Relaxed structures from a DFT study of interstitial N inside the layer in free-standing monolayer 1T-SnSe2

They can include metastable forms and reference structures, such as a clean host or a free molecule. Learned potentials proposed many of the starting structures, and made any amorphous part.

A slab (NSe72Sn36, charge +2, net moment 1 μB), relaxed in r2SCAN+rVV10:
109
Lattice="22.8928 0 0 -11.4464 19.8258 0 0 0 19" pbc="T T F"
Se 20.93 0.746 7.672
Se 11.127 17.737 7.685
Se 15.261 4.395 7.806
Se 13.343 7.712 7.799
Se 17.185 7.703 7.803
Se 11.429 11.029 7.815
Se 15.255 11.044 7.806
Se 9.527 1.105 7.934
Se 13.351 1.085 7.881
Se 17.181 1.067 7.878
Se 19.142 4.338 7.861
Se 11.43 4.399 7.86
Se -1.874 7.686 7.903
Se 5.715 7.709 7.941
Se 9.518 7.711 7.865
Se -3.802 11.029 7.86
Se 0.007 11.01 7.918
Se 3.802 11.006 7.935
Se 7.609 11.028 7.892
Se -1.914 14.336 7.917
Se 1.9 14.319 7.942
Se 9.506 14.348 7.887
Se -5.735 14.369 7.903
Se 13.318 14.416 7.864
Se -0.02 17.623 7.929
Se 3.8 17.602 7.949
Se 5.716 1.121 8.039
Se 0.031 4.318 8.046
Se 3.823 4.402 8.041
Se 7.61 4.402 7.957
Se 1.912 7.675 7.963
Se 5.693 14.32 7.954
Se 7.535 17.569 7.974
Se -7.696 17.705 8.045
Se -3.85 17.654 7.96
Se 1.917 1.114 8.284
N 10.752 19.418 8.317
Sn 13.349 3.313 9.421
Sn 17.142 3.31 9.389
Sn -3.832 6.642 9.421
Sn 11.45 6.617 9.414
Sn 15.253 6.616 9.368
Sn -5.725 9.92 9.392
Sn 9.538 9.913 9.432
Sn 13.35 9.911 9.373
Sn -7.617 13.199 9.424
Sn 11.432 13.199 9.4
Sn 11.442 0.007 9.496
Sn 9.556 3.32 9.499
Sn 0.007 6.64 9.547
Sn 7.648 6.625 9.504
Sn -1.914 9.924 9.47
Sn 1.901 9.917 9.519
Sn 5.721 9.914 9.506
Sn -3.816 13.217 9.47
Sn -0.015 13.216 9.504
Sn 3.787 13.198 9.528
Sn 7.599 13.19 9.497
Sn -5.7 16.522 9.545
Sn -1.914 16.524 9.516
Sn 1.872 16.516 9.523
Sn 9.433 16.466 9.543
Sn 3.772 19.82 9.486
Sn 7.528 19.768 9.537
Sn 7.666 0.02 9.562
Sn 5.767 3.336 9.617
Sn -1.93 3.428 9.59
Sn 3.845 6.639 9.566
Sn -9.457 16.456 9.584
Sn 5.648 16.483 9.577
Sn 3.911 0.052 9.697
Sn 1.995 3.37 9.697
Sn 0.172 0.106 10.184
Se 15.278 2.224 11.009
Se 19.085 2.198 11.007
Se 13.379 5.523 10.978
Se 17.171 5.505 10.961
Se -3.846 8.817 11.008
Se 11.469 8.83 10.983
Se 15.261 8.816 10.95
Se -5.739 12.098 11.009
Se 9.56 12.127 11.021
Se 13.349 12.127 10.967
Se 11.441 15.438 11.015
Se 7.683 2.218 11.143
Se 11.481 2.221 11.051
Se 9.579 5.535 11.052
Se -1.952 5.568 11.111
Se 5.756 5.551 11.146
Se -0.023 8.833 11.094
Se 3.815 8.837 11.112
Se 7.658 8.839 11.06
Se -1.931 12.11 11.063
Se 1.884 12.113 11.101
Se 5.717 12.11 11.095
Se -7.61 15.366 11.109
Se -3.815 15.401 11.092
Se -0.02 15.413 11.098
Se 3.772 15.403 11.132
Se 7.609 15.381 11.132
Se -1.889 18.722 11.106
Se 1.896 18.734 11.086
Se 5.674 18.737 11.125
Se 9.455 18.682 11.146
Se 1.902 5.57 11.186
Se -5.676 18.699 11.185
Se 3.871 2.242 11.285
Se -0.089 2.359 11.327
Se -9.454 18.58 11.328

A slab (NSe72Sn36, charge +2, net moment 1 μB), relaxed in r2SCAN+rVV10:
109
Lattice="22.8928 0 0 -11.4464 19.8258 0 0 0 19" pbc="T T F"
Se 9.558 1.104 7.737
Se 13.377 1.087 7.746
Se 7.651 4.416 7.728
Se 11.461 4.404 7.709
Se 15.281 4.388 7.705
Se -1.886 7.675 7.747
Se 5.735 7.724 7.732
Se 9.546 7.722 7.706
Se 13.361 7.712 7.683
Se 17.191 7.688 7.692
Se -3.809 11.018 7.716
Se 0 11.006 7.748
Se 7.63 11.041 7.739
Se 11.442 11.039 7.699
Se 15.254 11.043 7.69
Se -1.915 14.324 7.749
Se -5.742 14.355 7.746
Se 5.748 1.121 7.756
Se 17.224 1.064 7.797
Se 19.142 4.302 7.761
Se 3.845 4.416 7.754
Se 1.902 7.68 7.758
Se 3.809 11.013 7.758
Se 1.908 14.32 7.781
Se 5.712 14.334 7.818
Se 9.535 14.386 7.792
Se 13.298 14.426 7.757
Se -3.843 17.634 7.761
Se -0.004 17.619 7.763
Se 3.822 17.607 7.821
Se 21.11 0.817 7.889
Se 1.987 1.147 7.876
Se -0.004 4.312 7.859
Se 7.596 17.604 7.942
Se -7.713 17.666 7.858
Se 11.262 17.874 7.888
N 11.102 19.628 8.566
Sn 7.667 0.015 9.33
Sn 11.444 0.002 9.33
Sn 5.781 3.337 9.334
Sn 9.565 3.317 9.306
Sn 13.356 3.311 9.297
Sn 17.149 3.31 9.308
Sn -3.814 6.621 9.301
Sn 3.847 6.632 9.326
Sn 7.656 6.625 9.303
Sn 11.459 6.616 9.278
Sn 15.263 6.613 9.264
Sn -5.719 9.915 9.27
Sn -1.91 9.914 9.314
Sn 1.903 9.909 9.332
Sn 5.724 9.91 9.323
Sn 9.545 9.911 9.29
Sn 13.359 9.911 9.26
Sn -7.62 13.212 9.299
Sn -3.816 13.214 9.315
Sn -0.013 13.209 9.338
Sn 11.441 13.196 9.302
Sn -1.914 16.519 9.336
Sn 3.896 0.076 9.372
Sn 2.014 3.337 9.372
Sn 0.012 6.623 9.362
Sn 3.789 13.193 9.367
Sn 7.601 13.185 9.36
Sn -5.705 16.524 9.362
Sn 1.874 16.51 9.37
Sn 3.773 19.816 9.367
Sn -1.909 3.353 9.457
Sn 9.452 16.444 9.496
Sn -9.497 16.496 9.455
Sn 5.651 16.48 9.459
Sn 7.521 19.789 9.499
Sn 11.395 19.796 10.657
Se 15.27 8.817 10.839
Se 7.662 2.217 10.905
Se 11.464 2.214 10.891
Se 15.271 2.213 10.901
Se 1.925 5.511 10.935
Se 5.751 5.528 10.902
Se 9.564 5.523 10.875
Se 13.374 5.519 10.858
Se 17.181 5.509 10.862
Se -3.827 8.811 10.873
Se -0.006 8.814 10.917
Se 3.815 8.806 10.909
Se 7.65 8.823 10.885
Se 11.465 8.825 10.855
Se -5.73 12.106 10.872
Se -1.924 12.106 10.902
Se 1.884 12.097 10.928
Se 5.709 12.088 10.934
Se 9.552 12.118 10.895
Se 13.36 12.125 10.859
Se -3.817 15.412 10.918
Se -0.028 15.408 10.93
Se -5.713 18.737 10.937
Se -1.914 18.726 10.914
Se 1.877 18.724 10.94
Se 3.878 2.239 10.974
Se 19.089 2.208 10.959
Se -1.921 5.545 10.955
Se 7.584 15.349 11.032
Se -7.606 15.389 10.954
Se 3.76 15.387 10.987
Se 11.457 15.426 10.955
Se 5.64 18.718 11.035
Se 0.008 2.411 11.216
Se -9.354 18.626 11.215
Se 9.28 18.574 11.317

A slab (NSe72Sn36, charge +2, net moment 1 μB), relaxed in r2SCAN+rVV10:
109
Lattice="22.8928 0 0 -11.4464 19.8258 0 0 0 19" pbc="T T F"
Se 1.986 0.778 7.686
Se 11.801 17.768 7.667
Se 7.632 4.386 7.829
Se 5.706 7.693 7.814
Se 9.546 7.705 7.816
Se 7.634 11.036 7.816
Se 11.46 11.025 7.825
Se 5.722 1.06 7.902
Se 9.542 1.077 7.912
Se 3.757 4.329 7.865
Se 11.459 4.392 7.882
Se 1.872 7.68 7.904
Se 13.37 7.706 7.878
Se 17.172 7.707 7.948
Se -3.805 11.005 7.95
Se -0.013 11.008 7.931
Se 3.797 11.025 7.869
Se 15.281 11.027 7.903
Se 1.907 14.333 7.937
Se 13.382 14.35 7.894
Se 5.729 14.364 7.917
Se 9.565 14.411 7.876
Se 13.359 1.098 7.956
Se 17.171 1.11 8.048
Se -0.038 4.313 8.039
Se 15.275 4.396 7.968
Se 19.065 4.395 8.041
Se -1.919 7.672 7.966
Se -5.693 14.321 7.974
Se -1.905 14.318 7.968
Se -7.522 17.572 7.989
Se -3.797 17.598 7.981
Se 0.015 17.618 7.959
Se 3.843 17.648 7.978
Se 7.695 17.695 8.057
Se 20.969 1.104 8.281
N -10.732 19.442 8.316
Sn 5.749 3.306 9.411
Sn 9.542 3.308 9.448
Sn 3.825 6.631 9.428
Sn 7.637 6.61 9.388
Sn 11.44 6.613 9.431
Sn 5.72 9.91 9.4
Sn 9.539 9.906 9.387
Sn 13.351 9.91 9.441
Sn 7.611 13.189 9.436
Sn 11.456 13.197 9.407
Sn 11.449 0.002 9.526
Sn 13.334 3.316 9.518
Sn -0.01 6.633 9.544
Sn 15.242 6.621 9.513
Sn -1.905 9.911 9.531
Sn 1.909 9.916 9.476
Sn 17.168 9.911 9.516
Sn -7.603 13.19 9.508
Sn 0.01 13.209 9.525
Sn 3.81 13.209 9.483
Sn -9.434 16.472 9.542
Sn 1.908 16.517 9.54
Sn -3.772 19.816 9.519
Sn 15.223 0.014 9.578
Sn 17.125 3.329 9.619
Sn 1.925 3.408 9.576
Sn 19.045 6.634 9.569
Sn -3.791 13.193 9.55
Sn 9.438 16.441 9.607
Sn -5.649 16.48 9.603
Sn -1.874 16.511 9.557
Sn 5.691 16.515 9.559
Sn -7.521 19.767 9.558
Sn 18.978 0.045 9.704
Sn 20.897 3.365 9.693
Sn 22.713 0.103 10.177
Se 3.804 2.199 11.021
Se 7.613 2.222 11.037
Se 5.717 5.503 10.977
Se 9.513 5.522 10.999
Se 3.84 8.808 11.014
Se 7.627 8.813 10.964
Se 11.422 8.829 10.996
Se 5.734 12.087 11.019
Se 9.541 12.123 10.978
Se 13.328 12.126 11.029
Se 11.449 15.44 11.017
Se 11.413 2.219 11.078
Se 13.313 5.533 11.068
Se 1.945 5.552 11.105
Se -3.819 8.83 11.121
Se 0.021 8.822 11.099
Se 15.23 8.836 11.07
Se -5.725 12.105 11.109
Se -1.887 12.102 11.119
Se 1.928 12.098 11.076
Se -7.621 15.38 11.143
Se 0.02 15.403 11.125
Se 3.812 15.391 11.11
Se 7.598 15.353 11.128
Se -9.462 18.682 11.149
Se -1.895 18.729 11.119
Se 1.891 18.716 11.131
Se 15.214 2.215 11.156
Se 17.136 5.546 11.151
Se -1.904 5.563 11.184
Se -3.777 15.394 11.16
Se -5.676 18.73 11.155
Se 5.675 18.691 11.196
Se 19.023 2.237 11.285
Se 0.085 2.355 11.322
Se 9.451 18.578 11.333

A slab (NSe72Sn36, net moment 1 μB), relaxed in r2SCAN+rVV10:
109
Lattice="22.8928 0 0 -11.4464 19.8258 0 0 0 19" pbc="T T F"
Se 11.961 17.33 7.54
Se 1.802 0.988 8.142
Se 5.709 1.075 8.104
Se 9.528 1.094 8.137
Se 3.785 4.37 8.103
Se 7.618 4.401 8.105
Se 11.436 4.412 8.134
Se 1.897 7.702 8.128
Se 5.716 7.715 8.104
Se 9.537 7.724 8.106
Se 13.355 7.724 8.138
Se 3.818 11.029 8.128
Se 11.463 11.04 8.105
Se 15.31 10.984 8.15
Se 7.648 11.06 8.104
Se 13.476 14.251 8.132
Se 9.585 14.467 8.143
Se -7.513 17.552 8.13
Se -3.766 17.597 8.149
Se 13.332 1.112 8.169
Se 17.13 1.125 8.208
Se 20.887 1.132 8.215
Se -0.045 4.386 8.153
Se 15.242 4.42 8.17
Se 19.051 4.415 8.185
Se -1.909 7.697 8.166
Se 17.176 7.702 8.166
Se -3.79 10.996 8.176
Se 0.011 11.009 8.159
Se -5.657 14.281 8.18
Se -1.878 14.306 8.176
Se 1.92 14.328 8.166
Se 5.72 14.368 8.153
Se 0.011 17.622 8.165
Se 3.796 17.642 8.185
Se 7.557 17.694 8.215
N 10.849 17.97 8.74
Sn 11.428 0.008 9.737
Sn 1.872 3.252 9.68
Sn 5.703 3.29 9.672
Sn 9.518 3.311 9.698
Sn 13.327 3.321 9.738
Sn 0.003 6.59 9.725
Sn 3.806 6.592 9.681
Sn 7.621 6.615 9.674
Sn 11.431 6.624 9.699
Sn 15.246 6.622 9.738
Sn -5.702 9.884 9.747
Sn -1.886 9.893 9.743
Sn 1.924 9.904 9.714
Sn 5.733 9.93 9.681
Sn 9.542 9.938 9.673
Sn 13.357 9.924 9.709
Sn -7.564 13.152 9.749
Sn 0.029 13.209 9.743
Sn 3.834 13.225 9.725
Sn 11.461 13.246 9.667
Sn 7.659 13.275 9.682
Sn -9.34 16.406 9.747
Sn -5.633 16.496 9.749
Sn -1.871 16.518 9.746
Sn -7.649 19.799 9.666
Sn -3.824 19.818 9.708
Sn 15.222 0.021 9.771
Sn 19.006 0.042 9.825
Sn 17.132 3.329 9.771
Sn 20.945 3.313 9.771
Sn 19.071 6.602 9.753
Sn -3.77 13.192 9.756
Sn 1.911 16.532 9.753
Sn 5.697 16.553 9.771
Sn 9.475 16.644 9.813
Sn 11.308 19.822 9.813
Se 3.797 2.167 11.246
Se 5.713 5.498 11.248
Se 7.634 8.826 11.248
Se 9.561 12.15 11.248
Se 11.52 15.474 11.2
Se -9.55 18.635 11.198
Se -0.009 2.203 11.336
Se 7.604 2.207 11.266
Se 11.408 2.221 11.301
Se 15.212 2.232 11.34
Se -1.904 5.511 11.329
Se 1.916 5.473 11.265
Se 9.513 5.522 11.266
Se 13.32 5.532 11.301
Se 17.139 5.535 11.334
Se -3.799 8.799 11.329
Se 0.026 8.794 11.304
Se 3.835 8.801 11.264
Se 11.43 8.833 11.267
Se 15.249 8.822 11.31
Se -5.685 12.081 11.338
Se -1.873 12.096 11.329
Se 1.936 12.103 11.304
Se 5.758 12.127 11.266
Se 13.344 12.123 11.283
Se -3.766 15.405 11.337
Se 0.02 15.414 11.329
Se 3.815 15.416 11.33
Se 7.628 15.43 11.336
Se -5.735 18.73 11.281
Se -1.923 18.731 11.309
Se 1.869 18.738 11.334
Se 19.025 2.256 11.373
Se -7.543 15.37 11.351
Se 5.652 18.745 11.372
Se 9.414 18.797 11.46

A slab (NSe72Sn36, net moment 1 μB), relaxed in r2SCAN+rVV10:
109
Lattice="22.8928 0 0 -11.4464 19.8258 0 0 0 19" pbc="T T F"
Se 20.877 0.767 7.716
Se 11.102 17.713 7.713
Se 15.254 4.397 7.837
Se 19.1 4.356 7.814
Se 13.34 7.702 7.837
Se 17.181 7.69 7.803
Se -3.793 11.027 7.844
Se 11.435 11.014 7.837
Se 15.251 11.035 7.804
Se 13.325 14.365 7.817
Se 13.337 1.08 7.916
Se 17.131 1.072 7.869
Se 11.429 4.403 7.914
Se -1.876 7.687 7.868
Se 9.528 7.698 7.914
Se 0.005 11.013 7.907
Se 3.813 10.998 7.944
Se 7.605 11.012 7.915
Se -1.906 14.323 7.908
Se 1.895 14.312 7.945
Se 5.68 14.287 7.947
Se 9.496 14.303 7.866
Se -5.727 14.357 7.872
Se -0.016 17.629 7.945
Se 3.766 17.603 7.948
Se 7.498 17.55 7.935
Se 5.758 1.119 8.045
Se 9.542 1.108 7.969
Se 0.083 4.342 7.981
Se 3.849 4.425 8.043
Se 7.635 4.408 7.997
Se 1.929 7.672 7.954
Se 5.731 7.71 7.968
Se -7.642 17.725 7.986
Se -3.838 17.659 7.957
N 10.934 19.541 8.136
Se 2.016 1.158 8.22
Sn 17.154 3.294 9.397
Sn 15.263 6.61 9.394
Sn 19.072 6.611 9.392
Sn -5.722 9.913 9.386
Sn -1.914 9.908 9.447
Sn 13.356 9.914 9.395
Sn -3.821 13.213 9.448
Sn 11.43 13.211 9.397
Sn 15.263 13.21 9.395
Sn 11.449 0.002 9.527
Sn -1.921 3.341 9.471
Sn 9.56 3.316 9.546
Sn 13.358 3.307 9.468
Sn 0.004 6.609 9.501
Sn 7.652 6.622 9.546
Sn 11.458 6.616 9.467
Sn 1.899 9.905 9.513
Sn 5.727 9.915 9.527
Sn 9.543 9.917 9.468
Sn -0.016 13.208 9.498
Sn 3.793 13.194 9.527
Sn 7.612 13.2 9.49
Sn -9.508 16.49 9.479
Sn -5.719 16.523 9.505
Sn -1.918 16.517 9.514
Sn 1.876 16.513 9.528
Sn 5.66 16.485 9.544
Sn 9.458 16.495 9.472
Sn 3.789 19.819 9.492
Sn 7.561 19.771 9.479
Sn 7.67 0.015 9.575
Sn 5.766 3.329 9.639
Sn 3.848 6.634 9.572
Sn 3.913 0.053 9.673
Sn 2.002 3.36 9.668
Sn 0.168 0.097 10.083
Se 15.286 2.214 11.034
Se 19.061 2.201 10.989
Se -1.944 5.518 11.031
Se 13.386 5.532 11.02
Se 17.181 5.505 10.961
Se -3.832 8.793 10.985
Se 11.483 8.828 11.02
Se 15.264 8.813 10.965
Se -5.746 12.109 10.987
Se -1.935 12.099 11.042
Se 9.561 12.134 11.033
Se 13.358 12.128 10.962
Se -7.637 15.381 11.037
Se 11.434 15.411 10.987
Se 11.476 2.211 11.095
Se 9.583 5.534 11.099
Se -0.037 8.804 11.067
Se 3.816 8.828 11.12
Se 7.653 8.835 11.095
Se 1.879 12.109 11.094
Se 5.724 12.115 11.099
Se -3.838 15.39 11.07
Se -0.02 15.398 11.095
Se 3.773 15.395 11.121
Se 7.633 15.39 11.091
Se -1.892 18.717 11.121
Se 1.905 18.725 11.1
Se 5.694 18.74 11.095
Se 9.477 18.689 11.101
Se 7.69 2.206 11.171
Se 1.9 5.564 11.162
Se 5.755 5.558 11.17
Se -5.676 18.688 11.167
Se 3.875 2.239 11.287
Se -0.063 2.336 11.26
Se -9.456 18.604 11.265

A slab (NSe72Sn36, net moment 3 μB), relaxed in r2SCAN+rVV10:
109
Lattice="22.8928 0 0 -11.4464 19.8258 0 0 0 19" pbc="T T F"
Se 11.439 17.629 7.36
Se 5.7 1.091 8.333
Se 9.519 1.101 8.296
Se 13.369 1.101 8.296
Se 17.188 1.091 8.333
Se 3.789 4.373 8.328
Se 7.618 4.394 8.296
Se 11.444 4.407 8.288
Se 15.27 4.394 8.296
Se 19.099 4.373 8.327
Se -1.912 7.707 8.311
Se 1.907 7.707 8.311
Se 5.71 7.718 8.298
Se 9.543 7.728 8.296
Se 13.345 7.727 8.296
Se 17.178 7.718 8.299
Se -3.823 11.017 8.311
Se -0.002 11.016 8.308
Se 3.818 11.017 8.31
Se 11.444 11.039 8.332
Se 7.647 11.054 8.327
Se 15.241 11.054 8.327
Se -1.913 14.325 8.311
Se 1.908 14.324 8.311
Se -3.86 17.621 8.328
Se -0.002 17.612 8.299
Se 3.855 17.621 8.327
Se 1.826 1.015 8.43
Se 21.062 1.015 8.429
Se -0.003 4.364 8.353
Se -5.763 14.342 8.353
Se 5.758 14.342 8.352
Se 9.573 14.433 8.429
Se 13.314 14.433 8.429
Se -7.75 17.601 8.43
Se 7.745 17.601 8.428
N 11.441 17.626 9.09
Sn 7.631 0.004 9.892
Sn 11.444 0.002 9.871
Sn 15.257 0.004 9.891
Sn -1.907 3.307 9.945
Sn 1.902 3.307 9.944
Sn 5.724 3.307 9.892
Sn 9.537 3.307 9.868
Sn 13.351 3.306 9.867
Sn 17.164 3.307 9.891
Sn -3.816 6.611 9.885
Sn -0.002 6.612 9.904
Sn 3.811 6.61 9.885
Sn 7.629 6.61 9.87
Sn 11.444 6.609 9.867
Sn 15.259 6.61 9.87
Sn -5.724 9.916 9.885
Sn -1.91 9.915 9.886
Sn 1.905 9.915 9.885
Sn 5.72 9.916 9.884
Sn 9.537 9.911 9.891
Sn 13.351 9.911 9.891
Sn -7.632 13.222 9.943
Sn -3.817 13.218 9.904
Sn -0.003 13.219 9.886
Sn 3.811 13.218 9.903
Sn 7.626 13.222 9.943
Sn -5.727 16.52 9.944
Sn -1.911 16.521 9.886
Sn 1.906 16.521 9.885
Sn 5.721 16.519 9.944
Sn 3.825 0.009 9.964
Sn 19.064 0.008 9.964
Sn 11.444 13.205 9.963
Sn -0.002 0.01 10.139
Sn -9.533 16.518 10.138
Sn 9.53 16.519 10.138
Se 11.444 2.214 11.446
Se 9.544 5.504 11.446
Se 13.344 5.504 11.445
Se 3.819 2.228 11.51
Se 7.632 2.207 11.46
Se 15.256 2.207 11.46
Se 19.069 2.228 11.509
Se -1.923 5.517 11.487
Se 1.918 5.517 11.487
Se 5.715 5.508 11.457
Se 17.173 5.508 11.457
Se -3.818 8.813 11.46
Se -0.002 8.826 11.468
Se 3.813 8.813 11.459
Se 7.627 8.819 11.457
Se 11.444 8.809 11.459
Se 15.261 8.819 11.457
Se -5.726 12.103 11.487
Se -1.899 12.111 11.468
Se 1.894 12.111 11.468
Se 5.721 12.103 11.486
Se 9.519 12.1 11.509
Se 13.369 12.1 11.509
Se -3.805 15.429 11.487
Se -0.002 15.422 11.46
Se 3.8 15.428 11.487
Se -5.702 18.72 11.51
Se -1.914 18.722 11.458
Se 1.91 18.722 11.458
Se 5.697 18.72 11.509
Se -0.003 2.251 11.582
Se -7.594 15.398 11.582
Se 7.589 15.399 11.581
Se 11.444 15.415 11.639
Se -9.535 18.729 11.64
Se 9.529 18.73 11.64

A slab (NSe72Sn36, charge +1), relaxed in r2SCAN+rVV10:
109
Lattice="22.8928 0 0 -11.4464 19.8258 0 0 0 19" pbc="T T F"
Se 20.877 0.779 7.717
Se 11.1 17.731 7.703
Se 19.122 4.338 7.822
Se 15.247 4.394 7.83
Se 13.34 7.702 7.826
Se 17.182 7.697 7.799
Se -3.8 11.023 7.848
Se 11.432 11.009 7.824
Se 15.259 11.031 7.799
Se 9.504 14.295 7.849
Se 13.325 14.395 7.824
Se 13.332 1.088 7.912
Se 17.126 1.082 7.863
Se 11.432 4.397 7.907
Se -1.872 7.686 7.874
Se 9.525 7.701 7.903
Se 0.012 11.006 7.912
Se 3.805 10.992 7.942
Se 7.609 11.004 7.904
Se -1.909 14.333 7.916
Se 1.895 14.312 7.944
Se 5.677 14.292 7.933
Se -5.724 14.361 7.88
Se -0.027 17.625 7.948
Se 3.763 17.599 7.939
Se 7.484 17.551 7.915
Se 9.539 1.108 7.97
Se 0.061 4.322 8
Se 3.851 4.416 8.047
Se 7.626 4.401 7.997
Se 1.927 7.674 7.958
Se 5.73 7.706 7.965
Se -7.671 17.713 8.009
Se -3.836 17.656 7.965
Se 5.753 1.123 8.052
Se 2.007 1.15 8.24
N 10.909 19.541 8.159
Sn 17.148 3.296 9.393
Sn -3.82 6.613 9.394
Sn 15.26 6.61 9.385
Sn -5.721 9.911 9.383
Sn 13.355 9.911 9.383
Sn -7.625 13.206 9.397
Sn 11.43 13.207 9.383
Sn 9.456 16.495 9.441
Sn 11.449 0.003 9.528
Sn 9.561 3.316 9.545
Sn 13.355 3.307 9.462
Sn -1.92 3.352 9.494
Sn 0.006 6.614 9.51
Sn 7.653 6.623 9.541
Sn 11.457 6.615 9.457
Sn -1.911 9.909 9.452
Sn 1.903 9.906 9.517
Sn 5.728 9.914 9.521
Sn 9.543 9.915 9.455
Sn -3.817 13.212 9.455
Sn -0.012 13.208 9.502
Sn 3.795 13.195 9.523
Sn 7.611 13.199 9.474
Sn -9.487 16.479 9.51
Sn -5.71 16.522 9.519
Sn -1.914 16.519 9.522
Sn 1.877 16.514 9.527
Sn 5.659 16.487 9.525
Sn 3.785 19.818 9.486
Sn 7.557 19.77 9.464
Sn 7.672 0.018 9.582
Sn 5.768 3.33 9.642
Sn 3.85 6.634 9.575
Sn 3.915 0.058 9.687
Sn 2.005 3.358 9.678
Sn 0.156 0.09 10.101
Se 15.28 2.218 11.029
Se 19.077 2.212 10.978
Se -1.94 5.52 11.044
Se 13.387 5.525 11.012
Se 17.179 5.503 10.955
Se -3.837 8.799 10.985
Se 11.476 8.835 11.008
Se 15.269 8.817 10.955
Se -5.742 12.098 10.988
Se -1.934 12.097 11.048
Se 9.562 12.13 11.019
Se 13.354 12.128 10.953
Se 11.452 15.423 10.968
Se 11.484 2.217 11.092
Se 9.583 5.535 11.094
Se -0.026 8.811 11.072
Se 3.814 8.833 11.119
Se 7.662 8.841 11.086
Se 1.886 12.105 11.095
Se 5.727 12.116 11.09
Se -7.627 15.379 11.056
Se -3.824 15.394 11.078
Se -0.019 15.403 11.099
Se 3.79 15.403 11.112
Se 7.636 15.398 11.068
Se -1.89 18.711 11.126
Se 1.905 18.726 11.099
Se 5.697 18.735 11.082
Se 9.461 18.679 11.095
Se 7.685 2.213 11.174
Se 1.899 5.56 11.168
Se 5.759 5.551 11.17
Se -5.68 18.689 11.177
Se 3.886 2.246 11.297
Se -0.077 2.34 11.268
Se -9.46 18.59 11.275

A slab (NSe72Sn36, charge +1), relaxed in r2SCAN+rVV10:
109
Lattice="22.8928 0 0 -11.4464 19.8258 0 0 0 19" pbc="T T F"
Se 15.274 4.394 7.742
Se 13.362 7.716 7.73
Se 17.188 7.693 7.718
Se -3.81 11.018 7.744
Se 15.254 11.04 7.723
Se 5.815 1.126 7.771
Se 9.583 1.111 7.773
Se 13.366 1.091 7.782
Se 17.167 1.074 7.809
Se 2.107 1.218 7.847
Se -0.005 4.315 7.836
Se 19.127 4.307 7.763
Se 7.667 4.428 7.772
Se 11.467 4.412 7.757
Se 3.884 4.475 7.771
Se -1.89 7.683 7.756
Se 1.913 7.692 7.774
Se 5.755 7.745 7.777
Se 9.553 7.727 7.761
Se -0.001 11.007 7.776
Se 3.81 11.007 7.799
Se 7.628 11.029 7.791
Se 11.442 11.031 7.751
Se -5.74 14.348 7.76
Se -1.915 14.321 7.776
Se 1.899 14.312 7.814
Se 5.695 14.307 7.849
Se 9.514 14.326 7.819
Se 13.291 14.409 7.772
Se -3.831 17.635 7.774
Se -0.011 17.62 7.795
Se 3.792 17.6 7.843
Se -7.713 17.663 7.839
Se 20.998 0.768 7.862
Se 7.541 17.567 7.932
Se 11.163 17.79 7.869
N 10.985 19.555 8.469
Sn 3.894 0.109 9.337
Sn 2.043 3.319 9.335
Sn 13.36 3.31 9.339
Sn 17.153 3.301 9.333
Sn -3.809 6.609 9.31
Sn 0.018 6.603 9.348
Sn 11.464 6.618 9.329
Sn 15.268 6.612 9.3
Sn -5.719 9.916 9.298
Sn -1.91 9.907 9.335
Sn 9.547 9.914 9.348
Sn 13.361 9.915 9.305
Sn -7.629 13.223 9.317
Sn -3.822 13.219 9.337
Sn 11.436 13.202 9.346
Sn 7.671 0.028 9.351
Sn 11.445 0.006 9.365
Sn -1.903 3.33 9.438
Sn 5.783 3.339 9.363
Sn 9.569 3.32 9.35
Sn 3.86 6.63 9.352
Sn 7.66 6.626 9.354
Sn 1.901 9.9 9.358
Sn 5.729 9.908 9.372
Sn -0.018 13.207 9.366
Sn 3.787 13.189 9.4
Sn 7.603 13.182 9.399
Sn -9.517 16.514 9.441
Sn -5.721 16.541 9.352
Sn -1.923 16.523 9.356
Sn 1.869 16.511 9.397
Sn 3.773 19.818 9.389
Sn 9.449 16.439 9.486
Sn 5.65 16.479 9.463
Sn 7.521 19.786 9.475
Sn 11.384 19.791 10.498
Se 7.673 2.227 10.94
Se 11.469 2.217 10.933
Se 15.267 2.215 10.935
Se -1.911 5.531 10.94
Se 1.919 5.486 10.922
Se 5.765 5.53 10.942
Se 9.574 5.526 10.922
Se 13.382 5.52 10.9
Se 17.185 5.511 10.882
Se -3.824 8.803 10.89
Se -0.007 8.796 10.926
Se 3.809 8.798 10.942
Se 7.654 8.821 10.94
Se 11.473 8.825 10.905
Se 15.276 8.817 10.873
Se -5.734 12.111 10.893
Se -1.93 12.102 10.924
Se 9.55 12.112 10.946
Se 13.367 12.124 10.891
Se -7.612 15.407 10.945
Se -3.831 15.422 10.927
Se -5.735 18.746 10.923
Se -1.921 18.727 10.939
Se 19.076 2.228 10.958
Se 3.9 2.252 10.991
Se 1.878 12.091 10.956
Se 5.703 12.085 10.976
Se 7.585 15.35 11.043
Se -0.036 15.408 10.954
Se 3.76 15.389 11.008
Se 11.469 15.405 10.969
Se 1.873 18.724 10.969
Se 5.64 18.724 11.036
Se 0.002 2.383 11.17
Se -9.383 18.638 11.172
Se 9.284 18.579 11.282
